Relaxed structures from a DFT study of an interstitial N2 molecule in amorphous In-Ga-Zn oxide (In:Ga:Zn = 3:1:2)

They can include metastable forms and reference structures, such as a clean host or a free molecule. Learned potentials proposed many of the starting structures, and made any amorphous part.

A periodic cell (Ga12In36N2O96Zn24), relaxed in r2SCAN:
170
Lattice="13.0442 0 0 0 13.0442 0 0 0 13.0442" pbc="T T T"
O 11.745 9.975 0.079
O 3.336 0.059 0.17
O 8.908 9.659 0.189
O 5.909 1.48 0.254
N 12.999 4.61 0.336
In 2.223 11.31 0.538
O 8.884 1.719 0.589
O 1.246 8.074 0.721
Ga 12.16 1.409 0.805
In 7.542 0.161 0.887
O 0.893 1.724 0.906
O 9.639 4.255 0.992
N 0.578 5.197 1.015
O 8.233 6.911 1.015
In 10.26 11.215 1.038
O 11.74 12.732 1.206
O 6.33 4.442 1.259
O 3.673 5.649 1.272
Ga 7.946 8.653 1.378
O 6.094 8.962 1.432
O 3.456 2.448 1.544
O 4.185 11.226 1.588
Zn 5.277 7.012 1.663
In 12.765 9.072 1.796
In 4.508 0.54 1.889
In 10.032 6.126 1.852
Ga 9.482 2.729 2.022
Zn 4.45 4.033 2.115
O 8.701 11.997 2.116
In 2.212 6.931 2.197
O 11.321 2.329 2.282
O 1.158 11.021 2.328
O 11.2 7.747 2.509
O 6.348 0.217 2.74
In 1.868 1.872 2.801
O 11.339 10.395 2.775
O 3.841 8.047 2.894
In 4.711 9.909 3.022
O 8.481 9.11 3.07
In 12.416 12.125 3.095
In 7.18 4.687 3.338
O 11.484 5.175 3.278
O 8.288 2.804 3.363
O 0.869 3.556 3.441
Ga 12.062 3.49 3.54
O 5.904 6.498 3.495
O 0.809 8.05 3.453
O 5.467 3.421 3.66
O 8.717 6.083 3.655
O 0.73 0.449 3.836
O 3.393 0.602 3.789
O 2.745 5.655 3.858
In 7.873 11.398 3.873
Zn 2.252 12.003 3.872
Zn 10.277 9.217 3.954
In 12.262 6.856 4.199
In 6.768 1.626 4.257
In 7.134 8.016 4.268
O 6.271 10.153 4.327
O 3.348 10.488 4.51
Zn 1.813 9.219 4.695
Ga 1.724 4.481 4.808
O 11.334 12.735 4.755
In 4.089 6.935 4.876
O 7.868 0.022 5.143
O 11.892 2.959 5.294
O 11.463 8.419 5.344
O 9.235 10.474 5.274
Zn 4.812 3.897 5.418
O 2.877 3.291 5.579
O 7.442 4.396 5.636
Zn 8.85 5.766 5.594
In 12.584 1.06 5.696
O 0.395 5.522 5.688
O 0.922 10.754 5.674
O 2.577 7.98 5.941
O 5.418 8.241 5.882
O 5.535 2.043 5.992
In 3.45 1.297 6.067
O 8.039 7.628 6.053
In 4.579 10.178 6.267
O 4.81 5.563 6.424
In 10.255 12.087 6.355
O 1.375 0.636 6.548
Zn 12.023 4.397 6.593
Zn 12.593 9.672 6.552
O 10.484 5.706 6.677
O 3.611 12.158 6.714
Zn 1.242 6.962 6.874
Ga 1.727 11.873 6.898
Zn 7.299 12.588 6.922
In 8.202 9.623 6.971
Zn 10.989 7.55 7.111
O 6.35 10.952 7.164
O 11.135 0.769 7.331
In 7.089 3.151 7.25
In 6.338 6.977 7.399
O 12.843 8.044 7.647
O 11.806 11.104 7.625
O 7.74 1.198 7.746
O 9.003 11.466 7.895
Zn 10.148 2.184 8.02
O 9.775 8.659 8.066
Zn 3.975 5.312 8.163
O 3.616 1.504 8.26
O 8.071 6.075 8.312
O 4.005 9.741 8.339
O 8.868 3.53 8.407
O 11.492 3.835 8.383
Ga 9.872 5.09 8.393
O 2.244 6.395 8.416
O 7.118 8.676 8.603
Zn 3.768 12.699 8.614
O 1.535 11.82 8.732
Zn 12.546 12.628 8.747
O 5.969 4.046 8.792
Zn 3.287 8.007 8.844
O 4.964 6.89 9.111
O 3.058 3.976 9.214
In 5.844 10.342 9.233
In 10.462 10.373 9.15
O 0.049 1.307 9.333
In 1.938 2.075 9.441
Ga 8.648 7.655 9.42
O 10.261 6.479 9.61
Zn 0.067 8.106 9.569
In 7.743 0.676 9.708
Zn 7.306 4.974 9.868
In 4.695 2.919 9.993
O 7.236 11.766 9.972
In 1.656 5.319 10.165
O 1.869 8.719 10.154
O 4.288 11.801 10.203
In 12.105 2.854 10.274
In 2.443 10.703 10.323
O 11.861 9.325 10.437
O 11.345 12.059 10.357
O 6.055 1.452 10.529
O 9.479 1.513 10.458
O 12.965 6.401 10.533
O 9.128 9.287 10.546
O 0.944 3.467 10.795
O 7.658 6.701 10.826
Zn 5.866 7.516 10.762
O 3.259 1.617 11.057
O 10.792 4.185 11.099
Ga 11.288 5.941 11.077
O 6.092 9.44 11.203
Ga 10.449 0.236 11.412
Zn 12.534 10.845 11.505
O 2.78 6.33 11.588
In 7.904 10.694 11.606
In 4.882 0.197 11.711
O 7.549 4.023 11.75
O 1.181 11.57 11.786
O 4.744 3.939 11.922
Zn 2.103 8.11 12.04
In 10.496 8.655 12.034
O 11.441 1.652 12.155
In 9.414 3.132 12.159
O 3.208 9.822 12.33
O 9.274 12.229 12.365
Ga 4.13 5.571 12.505
O 5.518 6.79 12.635
O 10.804 6.754 12.646
Zn 7.395 5.912 12.68
O 6.354 11.845 12.726
Zn 2.443 1.843 12.796
Ga 6.212 3.264 12.884
In 5.142 10.094 12.966

A periodic cell (Ga12In36N2O96Zn24), relaxed in HSE06:
170
Lattice="13.0442 0 0 0 13.0442 0 0 0 13.0442" pbc="T T T"
O 11.723 9.967 0.086
O 3.346 0.052 0.174
O 5.908 1.492 0.233
O 8.897 9.653 0.185
N 13.007 4.623 0.339
In 2.245 11.301 0.546
O 8.874 1.716 0.597
O 1.256 8.089 0.734
Ga 12.139 1.4 0.815
In 7.525 0.169 0.894
O 0.873 1.707 0.907
O 9.641 4.247 0.997
N 0.581 5.212 1.012
O 8.251 6.911 1.014
In 10.242 11.208 1.046
O 11.708 12.731 1.23
O 6.313 4.44 1.272
O 3.677 5.676 1.272
Ga 7.95 8.647 1.383
O 6.098 8.961 1.423
O 3.436 2.454 1.544
O 4.199 11.219 1.587
Zn 5.288 7.013 1.669
In 12.74 9.036 1.778
In 4.497 0.567 1.88
In 10.017 6.105 1.882
Ga 9.468 2.727 2.028
Zn 4.435 4.04 2.115
O 8.657 11.961 2.102
In 2.225 6.953 2.207
O 11.308 2.334 2.287
O 1.181 11.046 2.327
O 11.203 7.72 2.501
O 6.328 0.266 2.716
In 1.848 1.862 2.789
O 11.349 10.376 2.76
O 3.845 8.056 2.912
In 4.71 9.911 3.02
O 8.483 9.072 3.08
In 12.428 12.101 3.081
In 7.163 4.682 3.344
O 11.508 5.175 3.285
O 8.265 2.799 3.357
O 0.805 8.051 3.443
O 0.872 3.54 3.451
Ga 12.065 3.486 3.541
O 5.918 6.517 3.506
O 5.455 3.437 3.665
O 8.725 6.022 3.652
O 0.705 0.452 3.816
O 3.372 0.609 3.755
Zn 2.273 12.004 3.848
O 2.749 5.661 3.856
In 7.884 11.404 3.887
Zn 10.282 9.209 3.955
In 12.274 6.856 4.19
In 6.741 1.64 4.25
In 7.108 8.046 4.283
O 6.28 10.16 4.298
O 3.37 10.49 4.52
Zn 1.833 9.213 4.695
Ga 1.731 4.481 4.799
O 11.362 12.676 4.762
In 4.09 6.937 4.883
O 7.82 0.031 5.117
O 11.895 2.938 5.289
O 11.473 8.401 5.34
O 9.233 10.477 5.275
Zn 4.812 3.904 5.43
O 2.873 3.3 5.593
O 7.42 4.367 5.641
Zn 8.821 5.749 5.597
In 12.59 1.04 5.661
O 0.401 5.511 5.682
O 0.945 10.725 5.702
O 2.566 7.949 5.926
O 5.41 8.258 5.875
O 5.515 2.042 5.986
O 8.024 7.635 6.046
In 3.436 1.314 6.091
In 4.604 10.202 6.267
O 4.816 5.582 6.431
In 10.31 12.041 6.371
O 1.372 0.615 6.513
Zn 12.019 4.393 6.576
Zn 12.616 9.652 6.572
O 10.474 5.695 6.67
O 3.621 12.175 6.71
Zn 1.243 6.944 6.884
Ga 1.745 11.868 6.894
Zn 7.32 12.588 6.906
In 8.219 9.621 6.978
Zn 10.99 7.538 7.106
O 6.379 10.942 7.154
O 11.16 0.749 7.306
In 7.082 3.136 7.256
In 6.333 7.003 7.398
O 11.826 11.086 7.65
O 12.842 8.026 7.656
O 7.697 1.189 7.762
O 9.035 11.447 7.883
Zn 10.195 2.2 7.952
O 9.782 8.653 8.07
Zn 3.982 5.331 8.176
O 3.568 1.512 8.267
O 8.885 3.51 8.348
O 8.057 6.072 8.298
O 4.045 9.75 8.32
O 11.494 3.821 8.375
Ga 9.862 5.077 8.373
O 2.253 6.41 8.431
O 7.129 8.682 8.599
Zn 3.719 12.705 8.627
O 1.572 11.829 8.733
O 5.977 4.018 8.805
Zn 3.299 8.029 8.842
Zn 12.547 12.645 8.76
O 4.978 6.908 9.108
O 3.07 3.994 9.237
In 5.861 10.357 9.226
In 10.471 10.362 9.158
O 0.056 1.326 9.349
Ga 8.652 7.648 9.407
In 1.934 2.106 9.461
O 10.245 6.448 9.597
Zn 0.076 8.116 9.58
In 7.721 0.689 9.716
Zn 7.286 4.991 9.862
In 4.687 2.929 10.011
O 7.255 11.769 9.963
In 1.664 5.342 10.171
O 1.885 8.744 10.158
O 4.278 11.806 10.211
In 12.107 2.865 10.278
In 2.444 10.719 10.349
O 11.858 9.331 10.444
O 11.338 12.066 10.362
O 6.016 1.434 10.505
O 9.43 1.506 10.508
O 12.958 6.394 10.508
O 9.133 9.293 10.544
O 0.933 3.499 10.771
O 7.661 6.708 10.811
Zn 5.881 7.542 10.765
O 3.244 1.63 11.067
O 10.798 4.174 11.115
Ga 11.284 5.937 11.061
O 6.097 9.466 11.2
Ga 10.432 0.235 11.419
Zn 12.515 10.854 11.524
O 2.779 6.334 11.6
In 7.911 10.703 11.601
In 4.871 0.202 11.711
O 7.556 4.027 11.764
O 1.182 11.536 11.814
O 4.751 3.954 11.925
In 10.484 8.661 12.03
Zn 2.127 8.123 12.05
O 11.436 1.639 12.16
In 9.411 3.128 12.169
O 3.234 9.829 12.344
O 9.285 12.209 12.373
Ga 4.138 5.583 12.509
O 5.529 6.789 12.626
O 10.804 6.768 12.611
Zn 7.411 5.928 12.668
O 6.357 11.861 12.715
Zn 2.435 1.834 12.81
Ga 6.212 3.278 12.89
In 5.163 10.112 12.97
